Relaxed structures from a DFT study of gaseous Ru(C4H6); name: (butadiene)ruthenium

They can include metastable forms and fragments. An ion may have rearranged or come apart. Learned potentials proposed many of the starting structures.

The neutral form of Ru(C4H6) (4 C, 6 H and 1 Ru atoms, singlet), relaxed in ωB97X-D3(BJ):
11
pbc="F F F"
Ru 0.544 -1.301 0.506
C -1.287 -0.677 -0.198
C -0.722 0.288 0.709
C 0.607 0.738 0.44
C 1.268 0.189 -0.716
H -1.289 -0.498 -1.271
H -2.193 -1.176 0.148
H -1.185 0.542 1.658
H 1.128 1.327 1.189
H 2.342 0.362 -0.772
H 0.787 0.206 -1.692

The cation of Ru(C4H6) (4 C, 6 H and 1 Ru atoms, charge +1, doublet), relaxed in ωB97X-D3(BJ):
11
pbc="F F F"
Ru 0.54 -1.328 0.449
C -1.322 -0.643 -0.178
C -0.737 0.317 0.684
C 0.593 0.767 0.416
C 1.281 0.238 -0.704
H -1.247 -0.555 -1.26
H -2.212 -1.159 0.169
H -1.171 0.533 1.655
H 1.122 1.31 1.192
H 2.356 0.385 -0.752
H 0.797 0.136 -1.672

The anion of Ru(C4H6) (4 C, 6 H and 1 Ru atoms, charge -1, doublet), relaxed in ωB97X-D3(BJ):
11
pbc="F F F"
Ru -0.016 -1.145 -0.993
C 0.937 -0.78 0.798
C 0.98 0.389 -0.048
C -0.265 0.853 -0.562
C -1.441 0.106 -0.185
H 1.898 -1.258 0.994
H 0.271 -0.813 1.662
H 1.907 0.805 -0.437
H -0.271 1.616 -1.337
H -2.344 0.322 -0.759
H -1.654 -0.096 0.866
